Relaxed structures: amorphous SiO2/HfO2 with an oxide layer of 75% W and 25% Ti

Each slab has the added oxide between SiO2 below and HfO2 above. Learned potentials melted, quenched and relaxed it. DFT then relaxed only its middle, for up to 12 steps.

A slab (Hf24O118Si24Ti2W6), relaxed in r2SCAN:
174
Lattice="10.5 0 0 0 10.5 0 0 0 31" pbc="T T F"
O 3.967 4.629 5.464
O 3.258 1.998 5.699
O 1.226 3.705 5.755
O 4.621 7.228 5.797
Si 2.859 3.557 6.059
O 6.643 5.344 6.127
Si 5.016 5.669 6.211
O 9.648 1.973 6.527
O 9.304 4.615 6.507
O 6.356 9.007 6.461
O 3.869 9.921 6.516
O 8.404 7.239 6.565
Si 10.417 3.417 6.737
Si 4.815 8.59 6.731
O 8.76 9.915 6.688
Si 3.644 0.997 6.946
Si 8.084 5.656 6.891
Si 7.81 8.662 7.093
Si 8.967 0.831 7.476
O 5.014 1.647 7.534
O 2.965 3.715 7.67
O 4.716 5.544 7.788
O 7.546 1.38 8.034
O 2.458 1.23 8.088
O 0.539 3.223 8.256
O 4.599 8.04 8.26
O 2.336 6.853 8.444
O 8.011 5.58 8.52
Si 2.073 2.758 8.622
Si 6.07 1.26 8.681
Si 3.93 6.607 8.686
O 7.625 8.585 8.726
O 9.85 0.458 8.77
O 5.637 10.237 9.05
O 10.43 6.488 9.244
O 0.984 8.976 9.336
Si 1.243 7.378 9.526
Si 9.059 5.794 9.711
Si 6.576 9.153 9.816
O 5.961 2.163 10.031
Si 0.17 10.222 9.98
O 2.151 3.068 10.186
O 4.075 6.052 10.194
O 9.389 4.329 10.284
O 1.119 0.804 10.736
O 5.821 8.003 10.656
O 8.403 6.687 10.87
O 1.842 7.085 11.036
O 7.324 10.034 10.953
O 9.869 9.539 11.221
Si 1.378 2.262 11.388
Si 3.195 6.315 11.53
Si 6.213 2.469 11.612
O 7.724 3.008 11.807
Si 9.155 3.761 11.773
O 10.474 2.829 12.006
O 5.015 3.427 12.143
O 2.857 4.937 12.288
Si 5.663 7.701 12.25
O 2.526 2.324 12.528
Si 8.344 6.483 12.485
O 4.14 7.215 12.513
Si 6.927 10.283 12.511
O 6.127 1.167 12.58
Si 3.547 3.563 12.827
O 9.02 5.034 12.79
O 6.742 6.612 12.783
Si 9.573 9.278 12.781
O 5.94 9.103 13.021
O 9.194 7.736 13.07
O 8.352 10.232 13.288
O 0.405 9.645 13.661
O 3.653 3.655 14.443
O 2.638 0.543 14.819
W 1.573 9.756 15.094
O 8.145 6.271 15.154
O 2.531 8.259 15.284
O 8.606 2.418 15.633
O 2.027 5.681 15.836
O 6.178 8.125 15.936
W 2.71 4.094 15.997
O 1.398 2.988 16.227
O 4.872 5.773 16.158
O 9.184 8.474 16.178
W 7.672 7.288 16.441
Hf 4.18 7.753 16.499
O 0.701 10.095 16.643
O 6.337 3.382 16.786
O 6.537 0.668 16.874
O 4.102 9.67 17.018
W 7.925 1.839 17.082
W 5.558 4.747 17.547
O 9.098 0.484 17.645
O 3.74 4.032 17.585
O 7.072 5.98 17.645
W 9.825 9.218 17.825
Ti 5.16 0.15 18.053
O 0.646 8.073 18.207
O 4.294 7.289 18.325
O 8.189 8.204 18.257
O 4.396 1.642 18.492
O 8.091 2.891 18.535
O 5.53 4.488 19.375
O 5.708 9.73 19.616
O 9.732 9.427 19.743
O 2.584 9.205 20.038
O 2.488 3.938 20.097
O 2.44 1.464 20.219
O 9.626 1.529 20.212
Hf 4.16 2.703 20.213
O 9.702 3.969 20.199
O 2.541 6.701 20.2
O 9.612 6.827 20.208
O 6.291 1.933 20.323
O 6.153 7.004 20.256
Hf 7.909 7.917 20.338
Hf 4.237 7.976 20.27
Hf 0.936 7.957 20.367
Ti 8.08 2.69 20.471
Hf 0.841 2.798 20.612
Hf 6.052 0.264 21.526
O 7.657 4.206 21.526
O 7.784 9.502 21.531
Hf 2.613 0.038 21.605
Hf 9.603 0.123 21.63
Hf 2.618 5.304 21.639
Hf 6.022 5.433 21.588
Hf 9.608 5.368 21.633
O 4.435 4.191 21.725
O 0.78 9.418 21.802
O 4.431 9.467 21.78
O 4.314 1.483 21.969
O 4.319 6.728 22.038
O 0.801 1.439 22.144
O 7.95 1.482 22.091
O 0.877 4.189 22.055
O 0.832 6.7 22.07
O 7.886 6.694 22.083
O 2.595 0.319 23.74
O 6.092 0.321 23.738
O 9.591 0.319 23.735
O 2.595 5.569 23.738
O 6.088 5.57 23.74
O 9.593 5.568 23.736
O 2.596 2.846 23.931
O 6.09 2.847 23.933
O 9.595 2.844 23.931
O 2.596 8.096 23.932
O 6.091 8.098 23.93
O 9.593 8.096 23.931
Hf 0.845 1.73 24.219
Hf 4.343 1.729 24.223
Hf 7.842 1.731 24.22
Hf 0.843 6.982 24.217
Hf 4.343 6.979 24.221
Hf 7.842 6.982 24.22
Hf 2.595 4.316 25.322
Hf 6.092 4.315 25.324
Hf 9.594 4.316 25.319
Hf 2.596 9.565 25.323
Hf 6.094 9.567 25.322
Hf 9.594 9.569 25.32
O 0.84 0.362 25.692
O 4.347 0.36 25.698
O 7.845 0.36 25.695
O 0.846 3.168 25.746
O 7.843 3.166 25.746
O 0.841 5.61 25.689
O 4.343 5.609 25.696
O 7.845 5.607 25.69
O 0.846 8.42 25.744
O 4.344 8.417 25.749
O 7.842 8.418 25.746
O 4.341 3.166 25.753

A slab (Hf24O118Si24Ti2W6), relaxed in r2SCAN:
174
Lattice="10.5 0 0 0 10.5 0 0 0 31" pbc="T T F"
O 2.502 4.258 5.406
O 5.231 5.897 5.628
O 10.445 3.09 5.825
Si 3.899 4.96 6.056
O 7.493 2.953 6.25
O 7.966 6.501 6.285
Si 1.437 3.488 6.419
O 4.702 3.563 6.383
Si 9.06 3.06 6.765
Si 6.396 6.218 6.772
O 0.376 6.528 6.798
O 3.147 6.063 7.028
O 2.119 2.193 7.083
Si 6.14 3.351 7.132
Si 9.309 6.097 7.168
O 9.16 4.525 7.409
O 5.918 7.503 7.628
O 6.425 4.864 7.709
Si 1.668 5.991 7.718
O 9.197 1.808 7.798
O 1.319 4.409 7.779
O 5.834 2.175 8.202
O 3.481 0.656 8.448
O 5.696 10.062 8.367
Si 2.323 1.757 8.636
O 9.209 6.753 8.616
Si 6.169 8.598 8.788
Si 5.029 0.92 8.867
O 7.749 8.847 8.979
O 0.892 1.212 9.157
O 1.892 6.64 9.198
Si 9.854 1.72 9.281
Si 0.127 7.05 9.518
O 10.423 8.636 9.729
O 2.947 2.765 9.809
O 9.093 0.408 9.919
Si 8.934 9.318 9.994
O 5.354 8.083 10.054
O 9.581 2.856 10.395
O 4.955 1.232 10.478
O 10.317 6.025 10.684
Si 4.016 2.464 11.028
O 5.022 3.705 11.354
Si 5.469 7.481 11.525
O 8.558 8.834 11.5
O 6.936 6.784 11.738
O 7.648 3.986 11.792
O 4.114 6.622 11.764
Si 9.093 3.222 11.924
Si 0.026 5.774 12.249
O 3.248 2.175 12.442
Si 6.194 3.799 12.479
O 10.206 4.232 12.528
Si 8.158 7.605 12.476
O 1.549 6.138 12.561
O 5.476 8.706 12.569
O 9.415 6.714 12.949
Si 2.952 6.825 12.887
O 8.916 2.061 13.049
O 2.707 8.41 13.115
O 6.246 2.419 13.351
O 5.84 4.976 13.562
O 7.614 8.231 13.864
O 2.013 0.38 13.954
O 4.453 10.28 14.103
O 3.487 6.08 14.207
Si 2.968 9.596 14.169
W 2.85 2.054 14.307
W 6.081 9.245 14.286
Ti 7.621 1.852 14.376
O 1.426 2.904 14.532
Si 4.6 4.996 14.613
O 4.034 3.491 14.699
O 7.096 0.16 14.867
O 5.522 8.272 15.55
O 2.73 9.023 15.631
O 7.573 2.734 15.917
O 0.262 5.972 15.934
O 3.478 1.323 16.048
O 5.019 5.519 16.085
O 0.434 0.851 16.83
Si 2.366 8.723 17.137
O 0.414 3.595 17.184
O 0.818 8.303 17.204
W 10.348 5.296 17.434
O 3.295 7.42 17.499
O 8.463 4.814 17.577
W 4.013 1.149 17.829
O 5.305 2.379 17.831
W 4.444 6.022 17.786
Hf 7.328 3.086 17.92
O 3.226 4.759 18.023
O 5.972 7.297 17.999
O 9.273 7.035 18.116
O 5.151 10.289 18.082
W 0.428 1.897 18.165
O 2.557 9.952 18.164
O 2.349 2.057 18.314
O 6.043 4.856 18.311
Si 10.176 8.399 18.309
O 9.201 9.641 18.3
O 9.087 2.186 18.363
Ti 7.429 6.366 18.361
O 0.977 5.795 18.763
O 0.422 0.725 19.758
O 4.254 6.161 19.801
O 0.396 8.5 19.839
O 3.901 0.877 19.909
O 0.706 3.373 19.9
O 7.323 0.737 19.991
O 7.133 3.326 19.982
Hf 2.25 4.663 20.066
O 7.389 6.024 20.086
O 4.005 3.614 20.239
O 7.349 8.711 20.16
O 3.893 8.839 20.197
Hf 5.652 10.041 20.328
Hf 2.209 10.068 20.322
Hf 8.94 10.088 20.259
Hf 5.729 4.757 20.514
O 2.095 6.284 21.331
Hf 3.885 2.171 21.637
Hf 7.474 2.177 21.599
Hf 0.33 2.336 21.597
Hf 3.963 7.421 21.578
O 2.127 1.042 21.706
O 9.221 1.032 21.665
O 9.275 6.354 21.721
Hf 0.367 7.401 21.667
Hf 7.511 7.368 21.667
O 5.603 1.006 21.775
O 5.672 6.267 21.916
O 2.145 3.61 22.028
O 2.084 8.822 22.005
O 9.213 8.874 21.998
O 5.721 3.523 22.128
O 9.155 3.458 22.095
O 5.627 8.807 22.052
O 0.412 2.424 23.718
O 3.909 2.424 23.719
O 7.411 2.426 23.718
O 0.413 7.674 23.72
O 3.91 7.674 23.721
O 7.414 7.675 23.721
O 0.417 4.951 23.915
O 3.916 4.95 23.915
O 7.416 4.952 23.912
O 0.415 10.2 23.914
O 3.915 10.2 23.915
O 7.415 10.201 23.912
Hf 2.165 3.835 24.204
Hf 5.666 3.837 24.202
Hf 9.166 3.838 24.202
Hf 2.165 9.086 24.206
Hf 5.665 9.088 24.204
Hf 9.165 9.087 24.205
Hf 0.416 1.173 25.302
Hf 3.916 1.173 25.303
Hf 7.416 1.173 25.301
Hf 0.417 6.422 25.305
Hf 3.917 6.42 25.305
Hf 7.417 6.422 25.304
O 2.166 0.024 25.729
O 5.667 0.025 25.727
O 9.165 0.025 25.728
O 2.162 2.466 25.677
O 5.663 2.467 25.674
O 9.163 2.467 25.674
O 2.168 5.274 25.73
O 5.668 5.275 25.728
O 9.167 5.275 25.728
O 2.163 7.715 25.68
O 5.663 7.716 25.676
O 9.165 7.717 25.678

A slab (Hf24O118Si24Ti2W6), relaxed in r2SCAN:
174
Lattice="10.5 0 0 0 10.5 0 0 0 30" pbc="T T F"
O 4.016 4.548 5.155
O 9.2 5.596 5.227
O 5.059 8.904 5.236
O 1.372 5.433 5.274
O 3.246 7.139 5.335
O 6.581 5.103 5.361
O 7.426 7.683 5.4
O 5.934 2.507 5.519
O 7.062 10.428 5.473
O 8.515 2.015 5.622
O 2.529 9.743 5.613
Si 2.9 5.617 5.742
O 0.161 3.307 5.795
Si 5.436 4.038 5.827
Si 7.759 6.128 5.809
O 0.315 0.647 5.925
Si 0.003 4.905 5.948
Si 3.629 8.592 5.907
Si 6.535 8.962 5.902
Si 7.073 1.446 6.053
Si 9.963 1.967 6.325
Si 1.467 10.311 6.698
O 5.168 4.098 7.442
O 2.956 5.472 7.368
O 7.894 6.068 7.42
O 0.84 8.974 7.417
O 10.377 5.223 7.547
O 3.792 8.636 7.542
O 6.391 8.9 7.541
O 7.075 1.338 7.671
O 2.117 0.875 7.772
O 9.82 1.981 7.945
O 5.305 6.587 7.901
O 8.904 9.906 8.022
Si 4.356 5.309 8.166
O 4.625 1.343 8.251
Si 5.158 8.145 8.284
Si 9.157 5.873 8.4
Si 10.141 8.9 8.507
Si 9.511 0.671 8.908
O 9.699 7.382 8.884
Si 3.164 1.094 8.969
Si 6.105 1.526 8.963
O 8.491 4.967 9.587
O 0.107 10.077 9.602
O 6.546 2.948 9.673
O 4.011 5.343 9.71
O 2.81 2.442 9.829
O 5.442 8.322 9.847
O 3.093 10.235 9.861
O 6.166 0.321 10.066
O 8.83 1.326 10.202
Si 7.439 4.066 10.483
O 2.616 7.615 10.657
O 0.434 2.868 10.784
Si 3.116 6.048 10.87
Si 5.78 9.5 10.935
Si 2 3.179 11.046
O 2.073 4.814 11.127
Si 2.965 9.197 11.114
Si 9.53 2.279 11.321
O 6.409 4.985 11.333
O 8.397 3.38 11.608
O 4.421 9.362 11.831
O 7.01 9.158 11.961
O 4.136 6.18 12.092
O 1.857 9.759 12.153
O 5.14 1.413 12.304
O 2.568 2.478 12.431
O 10.381 6.404 12.396
Si 5.372 5.25 12.543
O 9.922 1.446 12.636
O 9.832 9.222 12.99
Ti 0.606 0.184 13.128
O 4.734 3.95 13.242
W 4.177 2.148 13.484
W 10.204 7.552 13.642
O 6.046 6.16 13.682
Ti 7.537 8.99 13.694
O 8.548 7.443 14.378
O 3.571 0.75 14.468
O 7.841 0.062 14.596
O 6.057 8.528 14.559
O 1.135 7.598 14.706
O 0.994 0.605 14.761
Si 5.329 7.093 14.796
O 3.714 7.27 14.825
O 5.722 2.18 14.88
O 2.636 2.906 15.319
W 6.778 1.028 15.797
W 2.348 1.369 16.078
O 5.778 6.378 16.181
W 2.556 7.948 16.24
O 2.434 9.684 16.29
O 5.765 10.364 16.495
O 7.461 4.319 16.688
O 7.667 1.764 17.146
O 4.618 3.879 17.183
O 1.023 1.736 17.264
W 6.019 4.949 17.333
O 1.212 7.336 17.253
O 3.628 1.355 17.379
O 3.899 7.641 17.372
O 6.154 6.159 18.836
Hf 4.402 2.361 19.013
O 6.198 3.647 19.018
O 9.473 0.99 19.079
O 6.042 1.114 19.114
O 9.488 3.52 19.078
O 9.482 6.265 19.097
O 9.484 8.731 19.12
Hf 0.587 2.291 19.212
O 2.489 3.219 19.186
O 2.554 6.174 19.18
O 2.49 8.722 19.241
O 6.053 8.655 19.242
Hf 7.821 2.119 19.334
Hf 0.768 7.358 19.376
Hf 4.191 7.499 19.425
Hf 7.847 7.507 19.532
O 4.002 0.757 20.335
O 0.945 0.733 20.491
Hf 2.534 4.739 20.595
Hf 9.52 4.85 20.614
Hf 9.546 10.098 20.584
Hf 5.951 10.17 20.563
Hf 6.06 4.836 20.699
Hf 2.5 10.007 20.724
O 7.756 0.685 20.838
O 4.391 5.999 20.81
O 0.775 5.937 20.854
O 7.736 6.02 20.909
O 0.723 3.445 21.047
O 4.379 3.447 20.97
O 7.768 3.428 21.064
O 0.714 8.689 21.095
O 7.838 8.71 21.122
O 4.279 8.764 21.117
O 2.529 4.6 22.745
O 6.031 4.601 22.745
O 9.53 4.6 22.744
O 2.528 9.852 22.757
O 6.031 9.851 22.755
O 9.528 9.852 22.76
O 2.53 2.071 22.944
O 6.027 2.072 22.945
O 9.528 2.073 22.946
O 2.529 7.326 22.949
O 6.028 7.325 22.948
O 9.529 7.325 22.95
Hf 0.779 3.186 23.226
Hf 4.279 3.185 23.229
Hf 7.777 3.187 23.227
Hf 0.779 8.44 23.242
Hf 4.28 8.438 23.239
Hf 7.779 8.439 23.24
Hf 2.529 0.603 24.339
Hf 6.028 0.6 24.338
Hf 9.527 0.604 24.34
Hf 2.529 5.848 24.331
Hf 6.028 5.848 24.331
Hf 9.528 5.846 24.331
O 0.778 4.552 24.701
O 4.28 4.551 24.702
O 7.781 4.553 24.701
O 0.78 9.806 24.716
O 4.283 9.804 24.713
O 7.777 9.806 24.716
O 0.779 1.748 24.756
O 4.277 1.746 24.759
O 7.777 1.748 24.757
O 0.779 6.992 24.76
O 4.277 6.992 24.761
O 7.777 6.993 24.76

A slab (Hf24O118Si24Ti2W6), relaxed in r2SCAN:
174
Lattice="10.5 0 0 0 10.5 0 0 0 31" pbc="T T F"
O 6.726 3.791 5.482
O 4.233 2.712 5.552
O 1.91 1.123 5.941
O 9.252 4.657 5.978
O 4.84 5.424 6.145
Si 5.255 3.833 6.167
O 0.233 6.815 6.295
O 0.331 9.541 6.317
Si 3.357 1.663 6.468
Si 7.985 3.82 6.51
O 4.16 0.255 6.696
O 8.288 2.269 6.828
O 8.543 8.26 6.77
Si 10.364 5.351 6.933
Si 10.164 8.204 6.93
Si 1.011 0.326 7.043
O 1.026 4.237 7.076
O 6.202 9.382 7.169
O 4.175 7.852 7.302
Si 4.406 6.244 7.511
Si 4.647 9.438 7.549
O 10.489 1.35 7.748
O 2.946 2.609 7.749
O 5.408 3.419 7.763
Si 7.622 9.087 7.823
O 7.623 4.59 7.9
O 3.037 5.492 7.902
Si 8.918 1.454 8.066
Si 2.288 4.052 8.077
O 8.337 10.475 8.16
O 1.908 10.267 8.267
O 9.9 5.67 8.465
O 10.433 8.205 8.544
O 5.475 5.844 8.72
Si 6.268 4.406 8.753
O 4.267 9.809 9.09
O 7.386 8.302 9.208
O 8.599 2.178 9.464
Si 10.288 6.881 9.471
Si 2.709 9.823 9.578
O 2.019 3.982 9.699
O 2.436 8.278 9.954
O 6.621 3.815 10.2
O 0.957 6.272 10.386
O 9.2 7.13 10.617
Si 7.662 2.671 10.685
Si 7.966 8.123 10.7
Si 2.004 5.144 10.829
O 2.276 0.115 10.918
O 3.39 6.002 10.957
O 6.859 1.345 11.164
Si 3.263 7.608 11.161
O 4.705 8.33 11.226
O 8.377 9.615 11.167
O 0.416 1.716 11.773
O 7.005 7.493 11.842
O 8.7 3.16 11.857
Si 7.507 0.154 12.049
Si 1.809 0.991 12.189
O 1.676 4.576 12.319
Si 5.767 8.341 12.445
O 3.121 1.883 12.474
O 2.597 7.966 12.61
Si 9.605 2.082 12.669
O 5.491 3.235 12.793
O 6.316 9.836 12.775
O 8.614 0.841 13.006
O 1.406 0.337 13.683
O 5.022 7.714 13.731
W 4.264 2.585 13.798
Si 2.008 4.815 13.901
Si 3.414 7.538 13.956
O 3.108 5.968 14.118
O 10.218 2.422 14.151
O 2.717 3.489 14.532
O 4.825 1.231 14.703
O 0.646 5.074 14.739
O 8.141 4.041 14.818
O 2.959 8.437 15.201
W 0.516 0.7 15.327
O 5.303 3.806 15.301
O 9.576 10.317 15.344
Hf 10.005 3.823 15.709
O 7.073 6.136 15.831
W 6.836 4.112 16.074
O 6.816 9.868 16.094
O 0.24 2.097 16.508
O 7.125 2.223 16.497
O 1.509 10.211 16.496
O 2.573 6.408 16.644
Ti 2.254 8.51 16.882
W 6.856 0.594 17.252
O 8.609 4.23 17.279
O 0.434 4.606 17.55
W 7.094 6.648 17.569
O 6.197 4.871 17.726
O 8.552 7.802 17.677
O 5.776 7.681 17.916
O 5.211 0.744 17.959
W 1.8 5.72 18.027
O 0.852 7.62 17.964
O 3.399 8.695 18.185
O 3.003 4.362 18.354
O 8.202 0.176 18.463
Hf 9.273 4.233 19.195
O 7.976 5.994 19.238
Hf 9.705 7.783 19.309
O 8.198 2.513 19.459
O 2.677 6.488 19.547
O 0.105 2.569 19.73
O 0.156 5.917 19.683
Ti 9.4 1.012 19.797
O 5.61 2.763 19.758
O 10.388 9.719 19.766
Hf 4.56 0.909 19.895
O 5.647 9.568 19.851
Hf 4.27 4.286 19.964
O 5.233 6.152 20.005
Hf 4.182 8.041 19.953
O 3.147 2.318 20.229
O 3.105 10.106 20.363
O 8.138 8.004 20.771
O 8.173 4.439 21.097
Hf 6.908 6.133 21.148
O 8.294 0.75 21.229
Hf 7.035 2.737 21.19
Hf 1.493 2.798 21.245
Hf 1.434 9.546 21.249
O 2.853 4.528 21.341
Hf 1.573 6.165 21.284
Hf 6.975 9.546 21.294
O 2.83 7.897 21.477
O 0.296 7.834 21.63
O 0.651 0.92 21.706
O 5.682 0.936 21.661
O 5.705 4.363 21.727
O 0.397 4.425 21.779
O 5.725 7.907 21.767
O 1.592 2.655 23.367
O 6.842 2.657 23.366
O 1.59 6.145 23.368
O 6.841 6.147 23.368
O 1.588 9.646 23.364
O 6.838 9.65 23.362
O 4.314 2.647 23.567
O 9.563 2.649 23.56
O 4.312 6.145 23.567
O 9.562 6.148 23.564
O 4.31 9.643 23.56
O 9.561 9.649 23.555
Hf 0.176 0.898 23.846
Hf 5.423 0.895 23.848
Hf 0.175 7.897 23.847
Hf 5.424 7.895 23.85
Hf 0.178 4.398 23.85
Hf 5.429 4.397 23.854
Hf 8.089 9.647 24.946
Hf 2.84 2.644 24.954
Hf 8.09 2.647 24.95
Hf 2.838 6.142 24.955
Hf 8.09 6.147 24.953
Hf 2.837 9.641 24.951
O 1.542 0.899 25.32
O 6.793 0.901 25.32
O 1.545 4.397 25.328
O 6.796 4.4 25.329
O 1.541 7.894 25.323
O 6.794 7.902 25.321
O 3.982 0.889 25.373
O 9.234 0.895 25.371
O 3.988 4.393 25.38
O 9.238 4.396 25.374
O 3.983 7.895 25.378
O 9.234 7.901 25.372

A slab (Hf24O118Si24Ti2W6), relaxed in r2SCAN:
174
Lattice="10.5 0 0 0 10.5 0 0 0 31" pbc="T T F"
O 2.177 1.953 5.277
O 4.917 3.121 5.539
O 10.025 1.533 5.695
O 7.594 2.522 5.792
O 1.139 9.95 5.797
O 7.888 10.375 5.924
Si 1.027 1.058 6.056
Si 3.613 2.255 6.05
O 4.228 0.771 6.224
Si 8.544 1.323 6.34
O 7.317 7.693 6.322
Si 6.32 3.353 6.376
O 6.665 4.953 6.384
O 0.892 7.412 6.536
O 9.104 5.886 6.657
O 3.289 8.769 6.675
Si 1.653 8.799 6.845
O 0.946 4.78 6.878
Si 7.343 9.203 6.925
Si 7.544 6.204 6.964
Si 0.102 6.146 7.186
Si 4.272 9.977 7.194
O 5.803 9.532 7.316
O 3.107 3.1 7.35
O 1.308 1.248 7.661
O 6.145 2.661 7.855
Si 2.081 4.221 7.886
O 8.712 1.345 7.985
O 3.034 5.487 8.241
O 8.376 9.32 8.204
O 1.35 9.315 8.386
O 7.179 6.339 8.543
O 3.615 0.023 8.579
Si 2.012 0.276 8.773
O 10.498 6.438 8.765
Si 8.544 0.18 9.108
O 1.194 3.736 9.163
O 5.236 4.62 9.297
Si 5.858 3.141 9.389
Si 3.83 5.315 9.642
O 4.685 2.263 10.046
O 7.238 0.335 10.08
O 1.909 1.074 10.113
Si 7.285 6.903 10.064
O 6.664 8.404 10.141
O 9.812 10.453 10.095
Si 10.356 6.743 10.344
O 7.149 3.139 10.437
O 4.068 6.73 10.352
O 8.778 6.817 10.634
Si 1.392 4.136 10.721
O 2.987 4.46 10.754
O 0.42 8.163 10.932
Si 6.325 9.749 10.97
O 4.869 10.443 11.048
O 0.535 5.471 11.107
O 6.44 6.098 11.191
Si 10.388 9.632 11.395
Si 4.606 1.483 11.454
Si 1.725 1.417 11.676
O 1.001 2.887 11.69
Si 5.008 6.681 11.679
Si 7.225 2.688 12.009
O 1.004 0.047 12.135
O 5.057 8.205 12.154
O 3.222 1.594 12.263
O 8.315 1.556 12.444
O 5.757 2.138 12.419
O 9.264 9.528 12.547
O 6.793 9.878 12.551
O 4.511 5.72 12.889
O 7.642 3.982 12.978
Si 8.154 0.059 13.117
Ti 4.824 8.736 13.916
O 3.292 7.799 14.212
O 1.187 1.529 14.254
O 2.086 5.303 14.253
Ti 3.703 6.075 14.471
O 8.082 0.134 14.714
W 8.276 4.302 14.701
O 10.059 4.623 14.818
O 4.511 10.25 14.783
O 5.828 7.608 14.897
O 0.335 7.313 15.209
O 7.536 5.673 15.536
O 7.904 2.931 15.629
O 4.775 4.753 15.597
W 0.913 5.803 15.665
W 1.062 1.266 15.934
O 5.11 1.926 16.041
O 2.431 3.222 15.951
O 0.019 10.329 16.14
W 4.112 3.331 16.435
O 2.662 6.314 16.478
Hf 6.863 7.402 16.585
O 8.636 8.245 16.578
Hf 8.474 10.138 16.578
O 10.432 2.45 16.676
Hf 4.685 10.466 16.751
O 2.642 0.886 16.891
O 6.437 9.493 16.958
O 3.53 8.817 17.18
O 0.364 5.527 17.379
O 5.141 6.63 17.493
W 3.503 7.23 18.006
O 4.1 3.195 18.248
O 8.453 0.795 18.358
O 7.603 6.54 18.453
O 8.437 3.771 18.598
O 4.513 0.595 18.732
Hf 9.89 2.361 18.691
O 0.743 0.755 18.933
Hf 2.608 1.546 18.984
O 1.155 3.354 19.006
O 3.228 5.386 19.042
O 1.853 7.366 19.038
Hf 1.1 5.363 19.346
W 7.945 5.244 19.589
O 4.334 7.844 19.61
O 6.263 4.418 19.783
O 9.713 5.395 20.091
Hf 4.364 4.208 20.165
O 2.697 0.049 20.364
Hf 7.929 0.487 20.39
O 6.493 9.453 20.453
O 3.114 2.62 20.633
O 9.273 9.639 20.632
Hf 4.721 0.071 20.745
O 9.549 1.895 20.672
O 6.154 1.628 20.815
Hf 0.59 10.344 20.828
Hf 2.708 7.579 21.131
O 7.508 6.156 21.235
Hf 5.905 7.632 21.171
O 1.619 5.794 21.284
O 4.528 6.01 21.348
O 1.215 8.672 21.534
O 4.395 8.781 21.849
O 4.561 3.625 22.261
O 7.993 3.591 22.252
O 0.969 3.497 22.38
O 0.947 1.005 22.475
O 7.982 1.023 22.526
O 4.394 1.068 22.54
Hf 6.308 2.523 22.728
Hf 2.733 2.609 22.763
Hf 9.719 2.577 22.756
O 2.727 6.997 23.143
O 6.229 6.996 23.138
O 9.742 6.993 23.142
Hf 0.999 5.46 23.342
Hf 4.499 5.463 23.34
Hf 8.004 5.461 23.34
O 2.748 4.474 23.839
O 6.249 4.477 23.837
O 9.748 4.47 23.848
O 2.732 9.568 23.82
O 6.238 9.569 23.808
O 9.732 9.564 23.823
Hf 0.978 0.166 24.367
Hf 4.479 0.169 24.357
Hf 7.98 0.168 24.369
O 2.738 1.504 24.522
O 6.237 1.504 24.524
O 9.739 1.5 24.54
Hf 2.735 7.9 24.949
Hf 6.236 7.905 24.944
Hf 9.738 7.896 24.95
O 0.989 6.645 25.087
O 4.489 6.649 25.081
O 7.989 6.651 25.078
O 0.984 9.086 25.669
O 4.491 9.091 25.66
O 7.978 9.089 25.669
